Relaxed structures from a DFT study of the ligand transfer O* + SOCl2 → O-SOCl* + Cl*, which hands Cl to a top Ga atom (originally bonded to 3 O) on bare β-Ga2O3(010)

They can include metastable forms and reference structures, such as a clean host or a free molecule. Learned potentials proposed many of the starting structures, and made any amorphous part.

A slab (Cl2Ga48O73S), relaxed in r2SCAN+rVV10 with the first 40 atoms held:
124
Lattice="11.595 0 0 -2.9132 11.8541 0 0 0 25" pbc="T T F"
O 1.456 0.069 6.014
O 7.253 0.069 6.014
O 1.499 3.641 6.036
O 7.296 3.641 6.036
O 4.134 3.983 6
O 9.931 3.983 6
O -1.263 7.878 6.001
O 4.535 7.878 6.001
O 1.372 8.219 6.035
O 7.17 8.219 6.035
O 1.416 11.791 6.014
O 7.213 11.791 6.014
Ga 1.415 1.8 6.404
Ga 7.213 1.8 6.404
Ga -0.049 4.481 6.366
Ga 5.748 4.481 6.366
Ga 2.92 7.38 6.366
Ga 8.718 7.38 6.366
Ga 1.456 10.06 6.404
Ga 7.253 10.06 6.404
Ga 4.34 0.983 7.488
Ga 10.137 0.983 7.488
Ga 3.006 4.064 7.471
Ga 8.803 4.064 7.471
Ga -0.135 7.796 7.471
Ga 5.663 7.796 7.471
Ga -1.469 10.877 7.488
Ga 4.329 10.877 7.488
O 0.099 5.854 7.574
O 5.896 5.854 7.574
O 2.772 6.006 7.574
O 8.57 6.006 7.574
O 0.068 2.008 7.723
O 5.866 2.008 7.723
O 2.818 2.07 7.684
O 8.616 2.07 7.684
O 0.053 9.79 7.684
O 5.85 9.79 7.684
O 2.803 9.852 7.723
O 8.6 9.852 7.723
O 4.298 0.019 9.107
O 10.084 0.012 9.093
O 1.561 3.872 9.125
O 7.365 3.872 9.125
O 4.189 4.061 9.051
O 9.99 4.068 9.055
O -1.314 7.791 9.058
O 4.485 7.789 9.051
O 1.31 7.982 9.124
O 7.11 7.988 9.123
O 4.375 11.847 9.107
O -1.419 11.852 9.091
Ga 1.33 1.902 9.245
Ga 7.121 1.897 9.232
Ga 0.014 4.922 9.194
Ga 5.806 4.91 9.185
Ga 2.865 6.944 9.192
Ga 8.661 6.945 9.192
Ga 1.543 9.961 9.245
Ga 7.34 9.958 9.248
Ga 3.007 4.017 10.543
Ga 8.81 4.039 10.539
Ga -0.129 7.839 10.549
Ga 5.668 7.836 10.542
Ga 4.325 1.016 10.638
Ga 10.124 1.005 10.614
Ga -1.447 10.846 10.606
Ga 4.346 10.844 10.64
O 0.147 1.851 10.741
O 5.94 1.88 10.737
O 2.77 2.047 10.674
O 8.568 2.061 10.678
O 0.032 5.929 10.706
O 2.82 5.919 10.691
O 5.855 5.928 10.683
O 8.642 5.939 10.707
O 0.104 9.801 10.663
O 5.901 9.812 10.671
O 2.733 9.985 10.729
O 8.517 10.018 10.745
O 4.408 7.88 12.037
O 1.509 3.853 12.106
O 4.271 3.944 12.053
O 7.302 3.876 12.118
O 10.061 3.927 12.065
O -1.384 7.95 12.078
O 1.368 7.979 12.114
O 7.154 7.994 12.097
O 4.257 0.039 12.244
O 10.006 0.092 12.243
Ga 7.166 1.898 12.25
O -1.341 11.773 12.235
O 4.42 11.826 12.235
Ga 1.316 1.862 12.333
Ga -0.001 4.946 12.304
Ga 5.782 4.98 12.29
Ga 2.885 6.881 12.301
Ga 8.679 6.932 12.304
Ga 1.61 9.946 12.331
Ga 7.323 9.989 12.337
Ga 2.93 4.111 13.368
Ga 8.724 4.169 13.375
Ga -0.035 7.717 13.397
Ga 5.73 7.739 13.371
Ga -1.498 10.366 13.413
Ga 10.156 1.462 13.451
Ga 4.289 1.243 13.594
Ga 4.329 10.58 13.606
O 2.83 2.279 13.732
O 5.834 9.567 13.706
O 5.964 1.946 13.751
O 0.179 1.962 13.798
O 8.612 2.335 13.777
O 2.869 5.837 13.779
O 8.675 5.89 13.782
O -0.007 5.986 13.781
O 5.803 6.007 13.778
O 0.056 9.55 13.775
O 2.727 9.905 13.781
O 8.474 9.908 13.791
O 4.763 0.861 15.543
Cl 4.78 11.805 15.592
S 6.071 1.565 15.723
Cl 6.081 1.456 17.862

A slab (Cl2Ga48O73S), relaxed in r2SCAN+rVV10 with the first 40 atoms held:
124
Lattice="11.595 0 0 -2.9132 11.8541 0 0 0 25" pbc="T T F"
O 1.456 0.069 6.014
O 7.253 0.069 6.014
O 1.499 3.641 6.036
O 7.296 3.641 6.036
O 4.134 3.983 6
O 9.931 3.983 6
O -1.263 7.878 6.001
O 4.535 7.878 6.001
O 1.372 8.219 6.035
O 7.17 8.219 6.035
O 1.416 11.791 6.014
O 7.213 11.791 6.014
Ga 1.415 1.8 6.404
Ga 7.213 1.8 6.404
Ga -0.049 4.481 6.366
Ga 5.748 4.481 6.366
Ga 2.92 7.38 6.366
Ga 8.718 7.38 6.366
Ga 1.456 10.06 6.404
Ga 7.253 10.06 6.404
Ga 4.34 0.983 7.488
Ga 10.137 0.983 7.488
Ga 3.006 4.064 7.471
Ga 8.803 4.064 7.471
Ga -0.135 7.796 7.471
Ga 5.663 7.796 7.471
Ga -1.469 10.877 7.488
Ga 4.329 10.877 7.488
O 0.099 5.854 7.574
O 5.896 5.854 7.574
O 2.772 6.006 7.574
O 8.57 6.006 7.574
O 0.068 2.008 7.723
O 5.866 2.008 7.723
O 2.818 2.07 7.684
O 8.616 2.07 7.684
O 0.053 9.79 7.684
O 5.85 9.79 7.684
O 2.803 9.852 7.723
O 8.6 9.852 7.723
O 4.296 0.013 9.104
O 7.292 0.005 9.08
O 10.09 0 9.089
O 1.559 3.881 9.123
O 7.35 3.881 9.133
O 4.183 4.079 9.056
O 9.981 4.073 9.057
O -1.321 7.785 9.057
O 4.483 7.795 9.063
O 1.304 7.983 9.124
O 7.109 7.982 9.13
O -1.418 11.849 9.093
Ga 1.33 1.905 9.249
Ga 0.006 4.919 9.194
Ga 5.8 4.928 9.198
Ga 2.862 6.947 9.191
Ga 8.657 6.931 9.196
Ga 1.541 9.96 9.241
Ga 7.347 9.951 9.244
Ga 7.121 1.91 9.252
Ga 2.996 4.03 10.546
Ga -0.138 7.825 10.543
Ga 4.313 1.018 10.637
Ga 10.118 1.01 10.601
Ga 8.8 4.007 10.55
Ga 5.664 7.846 10.555
Ga -1.448 10.851 10.612
Ga 4.343 10.85 10.58
O 5.944 1.846 10.747
O 0.146 1.851 10.742
O 2.763 2.057 10.661
O 8.571 2.052 10.654
O 0.032 5.923 10.711
O 2.835 5.945 10.704
O 5.834 5.946 10.711
O 8.624 5.916 10.706
O 0.101 9.794 10.673
O 5.897 9.803 10.672
O 2.736 9.973 10.733
O 8.53 9.995 10.74
O 4.257 3.955 12.039
O 7.283 3.839 12.127
O 1.505 3.869 12.101
O 10.047 3.916 12.08
O -1.39 7.92 12.066
O 1.373 7.992 12.127
O 4.402 7.971 12.113
O 7.17 7.997 12.117
O 4.217 0.034 12.216
O 10.019 0.066 12.222
O -1.36 11.778 12.236
O 4.433 11.755 12.212
Ga 1.327 1.876 12.342
Ga -0.016 4.937 12.312
Ga 5.782 4.948 12.302
Ga 2.892 6.894 12.315
Ga 8.683 6.892 12.304
Ga 1.525 9.975 12.297
Ga 7.375 9.988 12.332
Ga 7.042 1.852 12.369
Ga 4.319 10.324 13.342
Ga 10.151 1.451 13.419
Ga 2.935 4.107 13.371
Ga 8.692 4.117 13.39
Ga -0.049 7.708 13.382
Ga 5.784 7.708 13.402
Ga -1.493 10.419 13.454
Ga 4.299 1.242 13.615
O 2.815 2.281 13.706
O 5.928 1.863 13.825
O 0.168 1.95 13.793
O 8.598 2.278 13.768
O 2.877 5.84 13.782
O 8.661 5.85 13.78
O -0.007 5.985 13.788
O 5.798 5.982 13.786
O 0.041 9.543 13.76
O 5.858 9.542 13.794
O 2.676 9.944 13.805
O 8.489 9.907 13.811
O 3.997 0.052 15.205
S 2.27 11.293 15.863
Cl 1.582 9.561 16.674
Cl 5.318 0.549 17.624

A slab (Cl2Ga48O73S), relaxed in r2SCAN+rVV10 with the first 40 atoms held:
124
Lattice="11.595 0 0 -2.9132 11.8541 0 0 0 25" pbc="T T F"
O 1.456 0.069 6.014
O 7.253 0.069 6.014
O 1.499 3.641 6.036
O 7.296 3.641 6.036
O 4.134 3.983 6
O 9.931 3.983 6
O -1.263 7.878 6.001
O 4.535 7.878 6.001
O 1.372 8.219 6.035
O 7.17 8.219 6.035
O 1.416 11.791 6.014
O 7.213 11.791 6.014
Ga 1.415 1.8 6.404
Ga 7.213 1.8 6.404
Ga -0.049 4.481 6.366
Ga 5.748 4.481 6.366
Ga 2.92 7.38 6.366
Ga 8.718 7.38 6.366
Ga 1.456 10.06 6.404
Ga 7.253 10.06 6.404
Ga 4.34 0.983 7.488
Ga 10.137 0.983 7.488
Ga 3.006 4.064 7.471
Ga 8.803 4.064 7.471
Ga -0.135 7.796 7.471
Ga 5.663 7.796 7.471
Ga -1.469 10.877 7.488
Ga 4.329 10.877 7.488
O 0.099 5.854 7.574
O 5.896 5.854 7.574
O 2.772 6.006 7.574
O 8.57 6.006 7.574
O 0.068 2.008 7.723
O 5.866 2.008 7.723
O 2.818 2.07 7.684
O 8.616 2.07 7.684
O 0.053 9.79 7.684
O 5.85 9.79 7.684
O 2.803 9.852 7.723
O 8.6 9.852 7.723
O 4.181 4.056 9.032
O 4.466 7.787 9.028
O 1.478 0.025 9.053
O 4.305 0.039 9.146
O 10.09 0.039 9.129
O 7.382 3.867 9.13
O 9.984 4.091 9.111
O -1.29 7.769 9.076
O 1.33 7.979 9.128
O 7.098 7.975 9.073
O 4.381 11.84 9.115
Ga 7.132 1.894 9.199
O 1.527 3.88 9.156
Ga 5.812 4.874 9.155
Ga -0.003 4.973 9.238
Ga 2.864 6.926 9.19
Ga 8.663 6.96 9.178
Ga 7.317 9.977 9.202
Ga 1.298 1.913 9.273
Ga 1.551 9.984 9.268
Ga 3 3.983 10.517
Ga 5.665 7.797 10.486
Ga -1.447 10.828 10.515
Ga 8.81 4.069 10.618
O 5.868 5.903 10.636
Ga -0.066 7.88 10.553
O 0.09 9.793 10.581
O 5.885 9.77 10.609
Ga 4.302 0.996 10.731
Ga 10.129 0.998 10.715
O 5.925 1.892 10.699
O 2.757 2.042 10.673
O 8.579 2.066 10.683
O 2.774 5.884 10.675
O 8.697 5.992 10.716
O 8.552 9.919 10.66
Ga 4.352 10.83 10.653
O 0.145 1.834 10.794
O -0.018 5.964 10.795
O 2.733 10 10.772
O 4.226 3.944 12.008
O 4.441 7.805 11.988
O 7.187 7.96 11.998
Ga 7.2 1.87 12.08
O 7.306 3.905 12.095
O 1.453 8.022 12.135
O -1.271 11.683 12.15
O 1.403 3.799 12.209
Ga 5.738 4.947 12.226
O -1.346 8.206 12.216
Ga 7.292 9.877 12.153
O 4.398 11.817 12.241
O 7.04 11.766 12.193
O 9.904 4.018 12.27
Ga 2.91 6.834 12.282
Ga 8.775 7.04 12.252
O 4.378 0.076 12.379
Ga 1.279 1.8 12.415
Ga -0.075 4.918 12.395
Ga 1.836 9.997 12.501
Ga -1.352 10.145 13.186
Ga 5.764 7.662 13.313
Ga 2.908 4.069 13.362
Ga 8.513 4.447 13.503
Ga 0.118 7.732 13.456
O 5.96 9.457 13.589
O 2.854 2.252 13.689
O 5.853 5.943 13.723
O 8.526 10.232 13.722
Ga 4.607 10.666 13.712
O 0.131 1.613 13.847
O 8.294 2.033 13.752
O 5.946 2.161 13.781
O 2.892 5.805 13.762
O 0.01 6.021 13.825
O 8.72 6.182 13.805
O 0.226 9.558 13.841
Ga 10.737 0.167 13.867
Ga 4.26 1.116 13.911
O 3.031 9.892 13.872
S 7.198 2.329 14.811
O 7.442 3.813 15.009
Cl 6.111 11.653 15.382
Cl 4.346 0.237 15.841

A slab (Cl2Ga48O73S), relaxed in r2SCAN+rVV10 with the first 40 atoms held:
124
Lattice="11.595 0 0 -2.9132 11.8541 0 0 0 25" pbc="T T F"
O 1.456 0.069 6.014
O 7.253 0.069 6.014
O 1.499 3.641 6.036
O 7.296 3.641 6.036
O 4.134 3.983 6
O 9.931 3.983 6
O -1.263 7.878 6.001
O 4.535 7.878 6.001
O 1.372 8.219 6.035
O 7.17 8.219 6.035
O 1.416 11.791 6.014
O 7.213 11.791 6.014
Ga 1.415 1.8 6.404
Ga 7.213 1.8 6.404
Ga -0.049 4.481 6.366
Ga 5.748 4.481 6.366
Ga 2.92 7.38 6.366
Ga 8.718 7.38 6.366
Ga 1.456 10.06 6.404
Ga 7.253 10.06 6.404
Ga 4.34 0.983 7.488
Ga 10.137 0.983 7.488
Ga 3.006 4.064 7.471
Ga 8.803 4.064 7.471
Ga -0.135 7.796 7.471
Ga 5.663 7.796 7.471
Ga -1.469 10.877 7.488
Ga 4.329 10.877 7.488
O 0.099 5.854 7.574
O 5.896 5.854 7.574
O 2.772 6.006 7.574
O 8.57 6.006 7.574
O 0.068 2.008 7.723
O 5.866 2.008 7.723
O 2.818 2.07 7.684
O 8.616 2.07 7.684
O 0.053 9.79 7.684
O 5.85 9.79 7.684
O 2.803 9.852 7.723
O 8.6 9.852 7.723
O 4.182 4.075 9.044
O 9.988 4.078 9.047
O -1.354 7.806 9.022
O 4.459 7.8 9.043
O 4.295 0.014 9.115
O 10.096 0.026 9.117
O 1.551 3.869 9.135
O 7.365 3.875 9.11
O 1.294 7.994 9.14
O 7.084 7.996 9.107
O 4.366 11.814 9.139
O -1.409 11.851 9.085
Ga 0.008 4.918 9.196
Ga 5.808 4.905 9.186
Ga 2.852 6.937 9.194
Ga 8.62 6.947 9.179
Ga 1.562 9.97 9.199
Ga 7.315 9.977 9.242
Ga 1.327 1.902 9.262
Ga 7.145 1.879 9.25
Ga 3.008 4.004 10.541
Ga 8.798 4.033 10.533
Ga -0.205 7.819 10.487
Ga 5.647 7.839 10.527
Ga -1.494 10.883 10.608
Ga 4.336 1.029 10.652
Ga 10.106 1.009 10.675
O 5.955 1.865 10.738
O 2.785 2.047 10.65
O 8.571 2.06 10.654
O 2.799 5.916 10.691
O 5.846 5.94 10.675
O 0.069 5.959 10.698
O 8.658 5.958 10.691
O 0.07 9.791 10.651
O 5.892 9.799 10.671
O 2.722 9.983 10.734
O 8.524 9.982 10.73
Ga 4.35 10.844 10.713
O 0.162 1.803 10.771
O 4.262 3.97 12.025
O 10.077 3.993 12.011
O 4.409 7.881 12.038
O 1.498 3.839 12.126
O 7.314 3.918 12.064
O -1.339 7.943 12.069
O 7.183 7.982 12.094
Ga 1.385 9.988 12.093
O 1.496 8.064 12.242
O -1.312 11.773 12.238
O 4.296 0.007 12.252
O 9.987 0.019 12.268
Ga 7.074 1.952 12.347
Ga 0.014 4.958 12.3
Ga 5.788 4.971 12.286
Ga 2.927 6.835 12.308
Ga 8.704 6.916 12.302
Ga 7.372 9.945 12.331
O 4.364 11.811 12.327
Ga 1.259 1.868 12.403
Ga 8.751 4.156 13.34
Ga 5.744 7.719 13.349
Ga 2.954 4.067 13.374
Ga 0.011 7.72 13.371
Ga -1.459 10.428 13.46
O 8.616 2.348 13.633
Ga 4.347 1.243 13.67
Ga 10.078 1.251 13.679
O 2.822 2.243 13.708
O 5.851 9.524 13.681
O 0.143 9.596 13.734
O 0.111 1.869 13.839
O 5.919 2.008 13.773
O 2.885 5.801 13.786
O 8.713 5.878 13.774
O 0.038 6.004 13.779
O 5.809 6 13.773
O 8.548 9.839 13.787
Ga 4.776 10.951 13.873
O 3.053 10.375 14.527
O 4.098 0.003 15.173
Cl 8.984 0.084 15.429
S 1.997 10.674 15.599
Cl 3.151 11.451 17.155

A slab (Cl2Ga48O73S), relaxed in r2SCAN+rVV10 with the first 40 atoms held:
124
Lattice="11.595 0 0 -2.9132 11.8541 0 0 0 25" pbc="T T F"
O 1.456 0.069 6.014
O 7.253 0.069 6.014
O 1.499 3.641 6.036
O 7.296 3.641 6.036
O 4.134 3.983 6
O 9.931 3.983 6
O -1.263 7.878 6.001
O 4.535 7.878 6.001
O 1.372 8.219 6.035
O 7.17 8.219 6.035
O 1.416 11.791 6.014
O 7.213 11.791 6.014
Ga 1.415 1.8 6.404
Ga 7.213 1.8 6.404
Ga -0.049 4.481 6.366
Ga 5.748 4.481 6.366
Ga 2.92 7.38 6.366
Ga 8.718 7.38 6.366
Ga 1.456 10.06 6.404
Ga 7.253 10.06 6.404
Ga 4.34 0.983 7.488
Ga 10.137 0.983 7.488
Ga 3.006 4.064 7.471
Ga 8.803 4.064 7.471
Ga -0.135 7.796 7.471
Ga 5.663 7.796 7.471
Ga -1.469 10.877 7.488
Ga 4.329 10.877 7.488
O 0.099 5.854 7.574
O 5.896 5.854 7.574
O 2.772 6.006 7.574
O 8.57 6.006 7.574
O 0.068 2.008 7.723
O 5.866 2.008 7.723
O 2.818 2.07 7.684
O 8.616 2.07 7.684
O 0.053 9.79 7.684
O 5.85 9.79 7.684
O 2.803 9.852 7.723
O 8.6 9.852 7.723
O 4.183 4.075 9.045
O 9.99 4.076 9.046
O -1.351 7.805 9.025
O 4.46 7.799 9.044
O 1.502 -0.001 9.086
O 4.294 0.014 9.113
O 10.095 0.025 9.119
O 1.551 3.87 9.134
O 7.366 3.875 9.111
O 1.296 7.994 9.14
O 7.088 7.994 9.107
O 4.365 11.816 9.134
Ga 7.145 1.88 9.25
Ga 0.009 4.919 9.196
Ga 5.809 4.905 9.185
Ga 2.853 6.937 9.195
Ga 8.624 6.945 9.181
Ga 1.561 9.969 9.203
Ga 7.317 9.976 9.242
Ga 1.323 1.903 9.262
Ga 3.008 4.005 10.54
Ga 8.802 4.028 10.533
Ga -0.198 7.82 10.491
Ga 5.651 7.839 10.526
Ga 4.332 1.034 10.643
O 2.781 2.052 10.648
O 0.072 9.795 10.649
Ga -1.487 10.886 10.61
Ga 10.103 1.002 10.68
O 5.952 1.869 10.737
O 8.571 2.06 10.655
O 2.807 5.917 10.694
O 5.845 5.939 10.676
O 0.071 5.957 10.697
O 8.658 5.951 10.69
O 5.894 9.796 10.667
O 2.718 9.987 10.739
O 8.528 9.986 10.73
Ga 4.35 10.837 10.7
O 0.154 1.807 10.771
O 4.26 3.962 12.031
O 10.076 3.994 12.017
O 4.417 7.886 12.043
O 1.491 3.844 12.128
O 7.308 3.91 12.07
O -1.333 7.935 12.068
O 7.197 7.976 12.09
Ga 1.38 9.995 12.106
O 4.287 0.018 12.243
O 1.496 8.062 12.231
O -1.319 11.788 12.236
O 9.99 0.014 12.282
Ga 7.067 1.946 12.347
Ga 0.009 4.969 12.305
Ga 5.785 4.968 12.285
Ga 2.929 6.843 12.309
Ga 8.716 6.907 12.302
Ga 7.4 9.936 12.335
O 4.38 11.813 12.303
Ga 1.247 1.876 12.402
Ga 8.745 4.153 13.341
Ga 5.759 7.711 13.344
Ga 2.945 4.076 13.373
Ga 0.019 7.736 13.378
Ga -1.443 10.45 13.469
O 8.61 2.345 13.639
Ga 4.323 1.252 13.65
Ga 10.078 1.259 13.684
O 2.808 2.253 13.713
O 5.889 9.514 13.68
O 0.153 9.615 13.703
O 0.109 1.875 13.848
O 5.921 1.967 13.786
O 2.888 5.808 13.786
O 8.711 5.874 13.777
O 0.038 6.016 13.782
O 5.811 5.994 13.773
O 8.569 9.844 13.795
Ga 4.832 10.95 13.83
O 3.106 10.484 14.534
O 4.145 0.046 15.215
Cl 8.957 0.088 15.449
S 2.425 11.159 15.738
Cl 1.551 9.51 16.653

A slab (Cl2Ga48O73S), relaxed in r2SCAN+rVV10 with the first 40 atoms held:
124
Lattice="11.595 0 0 -2.9132 11.8541 0 0 0 25" pbc="T T F"
O 1.456 0.069 6.014
O 7.253 0.069 6.014
O 1.499 3.641 6.036
O 7.296 3.641 6.036
O 4.134 3.983 6
O 9.931 3.983 6
O -1.263 7.878 6.001
O 4.535 7.878 6.001
O 1.372 8.219 6.035
O 7.17 8.219 6.035
O 1.416 11.791 6.014
O 7.213 11.791 6.014
Ga 1.415 1.8 6.404
Ga 7.213 1.8 6.404
Ga -0.049 4.481 6.366
Ga 5.748 4.481 6.366
Ga 2.92 7.38 6.366
Ga 8.718 7.38 6.366
Ga 1.456 10.06 6.404
Ga 7.253 10.06 6.404
Ga 4.34 0.983 7.488
Ga 10.137 0.983 7.488
Ga 3.006 4.064 7.471
Ga 8.803 4.064 7.471
Ga -0.135 7.796 7.471
Ga 5.663 7.796 7.471
Ga -1.469 10.877 7.488
Ga 4.329 10.877 7.488
O 0.099 5.854 7.574
O 5.896 5.854 7.574
O 2.772 6.006 7.574
O 8.57 6.006 7.574
O 0.068 2.008 7.723
O 5.866 2.008 7.723
O 2.818 2.07 7.684
O 8.616 2.07 7.684
O 0.053 9.79 7.684
O 5.85 9.79 7.684
O 2.803 9.852 7.723
O 8.6 9.852 7.723
O 4.185 4.076 9.042
O 9.99 4.071 9.045
O -1.348 7.804 9.028
O 4.461 7.8 9.041
O 4.294 0.018 9.121
O 10.094 0.025 9.12
O 1.552 3.868 9.133
O 7.364 3.873 9.114
O 1.296 7.995 9.135
O 7.093 7.996 9.108
O 4.365 11.818 9.131
O -1.412 11.852 9.087
Ga 0.009 4.915 9.193
Ga 5.81 4.907 9.186
Ga 2.852 6.94 9.192
Ga 8.628 6.944 9.182
Ga 1.555 9.972 9.199
Ga 7.319 9.976 9.244
Ga 1.322 1.901 9.264
Ga 7.14 1.881 9.251
Ga 3.008 4.007 10.535
Ga 8.804 4.021 10.532
Ga -0.19 7.817 10.494
Ga 5.654 7.844 10.52
O 2.78 2.053 10.648
O 0.074 9.798 10.645
Ga -1.48 10.889 10.615
Ga 4.328 1.03 10.663
Ga 10.1 0.997 10.684
O 5.948 1.867 10.739
O 8.569 2.055 10.657
O 2.812 5.921 10.69
O 5.851 5.946 10.675
O 8.659 5.943 10.688
O 0.071 5.952 10.692
O 5.893 9.795 10.661
O 2.718 9.983 10.732
O 8.531 9.996 10.735
Ga 4.348 10.831 10.687
O 0.15 1.804 10.776
O 4.261 3.974 12.021
O 10.074 3.988 12.02
O 4.428 7.895 12.045
O 1.488 3.852 12.122
O 7.304 3.905 12.072
O -1.324 7.924 12.068
O 7.22 7.979 12.089
Ga 1.386 9.986 12.099
O 1.491 8.051 12.208
O -1.309 11.802 12.234
O 4.296 0.01 12.27
O 9.972 0.006 12.294
Ga 0.004 4.972 12.301
Ga 5.786 4.971 12.281
Ga 2.937 6.851 12.301
Ga 8.73 6.898 12.299
O 4.355 11.807 12.296
Ga 1.252 1.886 12.403
Ga 7.048 1.947 12.351
Ga 7.441 9.931 12.352
Ga 8.741 4.149 13.342
Ga 5.78 7.708 13.334
Ga 2.947 4.09 13.363
Ga 0.029 7.732 13.381
Ga -1.41 10.495 13.5
O 8.603 2.341 13.641
Ga 4.313 1.234 13.699
Ga 10.074 1.264 13.683
O 2.806 2.272 13.688
O 5.934 9.507 13.691
O 0.165 9.61 13.681
O 5.902 1.97 13.787
O 2.895 5.821 13.781
O 8.711 5.869 13.779
O 0.04 6.012 13.783
O 5.818 5.994 13.771
O 8.606 9.869 13.812
Ga 4.864 10.936 13.786
O 0.111 1.857 13.855
O 3.147 10.195 14.393
Cl 8.87 0.089 15.454
Cl 3.773 0.043 15.617
S 2.564 10.066 15.787
O 1.762 8.886 15.901

A slab (Cl2Ga48O73S), relaxed in r2SCAN+rVV10 with the first 40 atoms held:
124
Lattice="11.595 0 0 -2.9132 11.8541 0 0 0 25" pbc="T T F"
O 1.456 0.069 6.014
O 7.253 0.069 6.014
O 1.499 3.641 6.036
O 7.296 3.641 6.036
O 4.134 3.983 6
O 9.931 3.983 6
O -1.263 7.878 6.001
O 4.535 7.878 6.001
O 1.372 8.219 6.035
O 7.17 8.219 6.035
O 1.416 11.791 6.014
O 7.213 11.791 6.014
Ga 1.415 1.8 6.404
Ga 7.213 1.8 6.404
Ga -0.049 4.481 6.366
Ga 5.748 4.481 6.366
Ga 2.92 7.38 6.366
Ga 8.718 7.38 6.366
Ga 1.456 10.06 6.404
Ga 7.253 10.06 6.404
Ga 4.34 0.983 7.488
Ga 10.137 0.983 7.488
Ga 3.006 4.064 7.471
Ga 8.803 4.064 7.471
Ga -0.135 7.796 7.471
Ga 5.663 7.796 7.471
Ga -1.469 10.877 7.488
Ga 4.329 10.877 7.488
O 0.099 5.854 7.574
O 5.896 5.854 7.574
O 2.772 6.006 7.574
O 8.57 6.006 7.574
O 0.068 2.008 7.723
O 5.866 2.008 7.723
O 2.818 2.07 7.684
O 8.616 2.07 7.684
O 0.053 9.79 7.684
O 5.85 9.79 7.684
O 2.803 9.852 7.723
O 8.6 9.852 7.723
O 4.184 4.077 9.043
O 9.99 4.072 9.044
O -1.352 7.807 9.022
O 4.46 7.8 9.041
O 4.294 0.018 9.121
O 10.096 0.026 9.12
O 1.551 3.868 9.133
O 7.363 3.873 9.112
O 1.296 7.997 9.136
O 7.091 7.996 9.107
O -1.41 11.849 9.09
O 4.364 11.817 9.132
Ga 0.008 4.915 9.193
Ga 5.809 4.908 9.187
Ga 2.852 6.939 9.191
Ga 8.625 6.945 9.18
Ga 1.559 9.974 9.202
Ga 7.319 9.978 9.245
Ga 1.324 1.899 9.264
Ga 7.141 1.879 9.252
Ga 3.007 4.004 10.535
Ga 8.801 4.02 10.529
Ga -0.194 7.821 10.484
Ga 5.651 7.847 10.52
O 2.783 2.052 10.648
Ga -1.481 10.888 10.621
Ga 4.329 1.028 10.664
Ga 10.102 0.998 10.685
O 5.95 1.863 10.742
O 8.571 2.055 10.653
O 2.807 5.92 10.688
O 5.848 5.947 10.675
O 8.656 5.943 10.684
O 0.068 5.957 10.691
O 0.077 9.797 10.655
O 5.893 9.796 10.659
O 2.722 9.985 10.735
O 8.532 9.993 10.736
Ga 4.352 10.837 10.694
O 0.155 1.801 10.777
O 4.256 3.98 12.023
O 10.071 3.989 12.013
O 4.425 7.895 12.045
O 1.487 3.853 12.12
O 7.302 3.906 12.069
O -1.336 7.928 12.053
O 7.213 7.982 12.089
Ga 1.397 9.986 12.106
O 1.493 8.055 12.22
O -1.307 11.795 12.246
O 4.291 0.008 12.273
O 9.983 0.006 12.29
Ga 0.002 4.966 12.296
Ga 5.786 4.971 12.281
Ga 2.937 6.848 12.297
Ga 8.719 6.897 12.293
O 4.366 11.808 12.305
Ga 1.246 1.885 12.409
Ga 7.051 1.944 12.355
Ga 7.437 9.935 12.354
Ga 8.741 4.148 13.339
Ga 5.777 7.71 13.337
Ga 2.943 4.094 13.364
Ga 0.005 7.721 13.356
Ga -1.408 10.488 13.512
O 8.602 2.342 13.634
Ga 4.309 1.239 13.698
Ga 10.066 1.251 13.694
O 2.802 2.276 13.688
O 5.924 9.508 13.691
O 0.164 9.587 13.718
O 5.897 1.975 13.784
O 2.888 5.827 13.785
O 8.712 5.87 13.773
O 0.035 6.007 13.779
O 5.814 5.995 13.77
O 8.607 9.856 13.81
Ga 4.842 10.928 13.809
O 0.099 1.866 13.852
O 3.077 10.205 14.306
Cl 8.894 0.091 15.441
Cl 3.768 0.071 15.626
S 2.422 9.981 15.659
O 3.307 10.3 16.739
